Relaxed structures from a DFT study of interstitial H in amorphous In-Zn oxide (In:Zn = 1:2)

They can include metastable forms and reference structures, such as a clean host or a free molecule. Learned potentials proposed many of the starting structures, and made any amorphous part.

A periodic cell (In24O84Zn48), relaxed in r2SCAN:
156
Lattice="12.443 0 0 0 12.443 0 0 0 12.443" pbc="T T T"
In 1.631 10.944 0.019
O 8.819 6.034 0.066
O 3.832 10.861 0.098
O 11.461 11.543 0.082
O 1.556 6.464 0.196
O 8.965 9.608 0.226
In 3.786 6.156 0.539
In 4.407 0.494 0.569
Zn 7.604 1.842 0.571
In 11.088 9.531 0.633
O 4.198 8.241 0.934
O 2.214 0.279 1.069
Zn 0.737 1.583 1.173
O 4.984 2.399 1.225
O 11.131 1.939 1.324
Zn 6.179 7.785 1.251
O 8.462 0.084 1.362
O 6.582 10.381 1.409
O 11.27 7.543 1.46
O 0.734 9.656 1.488
O 5.806 5.83 1.56
O 0.781 3.673 1.738
Zn 3.371 3.279 1.805
In 7.879 5.188 1.91
In 0.995 7.594 1.852
In 10.536 12.402 1.92
In 4.482 10.123 2
O 7.662 3.025 2.172
In 8.395 9.635 2.301
Zn 11.35 3.585 2.378
O 7.857 7.64 2.365
O 3.329 5.186 2.468
Zn 6.883 12.055 2.622
O 4.77 12.175 2.626
O 10.419 10.235 2.655
O 9.857 4.867 2.75
O 0.12 12.419 2.896
Zn 2.727 0.147 3.004
Zn 5.837 2.578 2.962
Zn 10.672 6.606 3.015
Zn 1.533 4.766 3.126
O 2.691 2.069 3.232
O 0.14 6.171 3.282
Zn 0.78 10.577 3.308
O 2.404 7.648 3.487
O 2.754 10.653 3.507
In 5.05 5.679 3.622
O 5.284 8.907 3.555
Zn 8.423 1.882 3.677
O 9.92 0.636 3.972
O 6.638 1.046 3.962
O 7.191 5.447 4.029
O 7.789 10.781 3.98
O 11.449 3.151 4.314
Zn 8.044 7.17 4.3
O 5.029 3.663 4.442
Zn 10.812 9.432 4.464
In 11.982 1.082 4.562
Zn 9.646 4.134 4.574
O 10.021 7.579 4.554
In 3.558 8.935 4.613
Zn 5.067 0.254 4.767
O 0.32 9.214 4.778
In 0.994 7.152 4.894
Zn 6.457 9.711 4.89
In 3.017 2.803 5.131
O 1.84 4.823 5.077
Zn 9.008 11.782 5.145
O 8.316 2.972 5.308
O 4.65 6.583 5.515
Zn 6.674 4.042 5.585
O 0.967 2.159 5.822
O 7.328 8.217 5.755
O 0.054 11.87 5.84
O 5.393 11.042 5.895
O 3.795 1.012 6.012
In 12.408 4.151 5.98
O 10.021 10.306 6.008
O 10.347 4.87 6.221
Zn 10.603 6.794 6.278
Zn 3.335 5.502 6.427
Zn 1.029 10.051 6.477
O 0.107 6.425 6.553
O 3.05 9.108 6.551
Zn 6.257 6.911 6.746
Zn 8.706 9.098 6.836
O 8.432 0.049 6.912
Zn 7.985 1.896 6.925
O 3.225 3.686 7.086
O 7.32 5.278 7.123
Zn 6.694 11.753 7.233
In 1.184 0.664 7.268
O 6.251 2.747 7.339
Zn 11.141 11.322 7.251
In 3.998 10.953 7.5
Zn 9.105 4.412 7.652
O 9.763 7.698 7.708
O 2.025 11.31 7.725
In 4.384 2.003 7.913
Zn 1.088 7.356 8.029
O 7.556 10.166 8.008
O 12.283 3.614 8.052
O 2.843 6.51 8.05
Zn 3.968 8.076 8.155
O 0.404 9.18 8.173
O 11.771 0.46 8.265
O 5.248 0.044 8.408
O 9.083 2.583 8.396
Zn 10.999 2.181 8.52
Zn 1.808 3.468 8.488
Zn 6.32 4.251 8.6
O 5.844 7.641 8.555
O 2.384 1.637 8.713
Zn 8.482 6.651 8.934
Zn 8.802 11.335 8.854
O 10.626 10.641 9.116
O 3.784 9.69 9.229
O 9.781 5.173 9.397
In 10.871 8.554 9.356
Zn 1.698 10.175 9.424
O 4.591 3.818 9.514
O 12.407 6.94 9.541
Zn 6.896 9.128 9.518
In 11.835 4.98 9.629
Zn 3.302 5.423 9.685
O 7.179 5.372 9.92
O 1.531 4.625 10.02
O 8.684 8.259 10.008
Zn 8.85 1.723 10.204
Zn 5.43 12.315 10.35
Zn 5.869 6.626 10.404
O 10.871 1.748 10.451
In 11.408 12.169 10.459
O 8.757 12.26 10.498
Zn 1.99 1.119 10.598
O 1.086 11.78 10.567
O 6.118 10.501 10.699
O 4.01 6.756 10.91
O 3.945 1.109 11.002
Zn 8.627 4.709 11.036
Zn 4.294 3 11.238
Zn 0.868 7.65 11.165
O 1.993 9.202 11.191
In 4.316 9.131 11.312
O 11.365 8.254 11.419
O 8.674 2.918 11.739
O 6.368 7.985 11.714
O 0.941 2.217 11.757
O 11.506 4.698 11.753
Zn 8.337 7.897 11.876
O 6.384 0.561 12.046
Zn 10.771 2.778 12.059
In 1.184 4.263 12.138
In 7.633 11.253 12.088
O 3.3 4.154 12.383
Zn 10.776 6.435 12.381
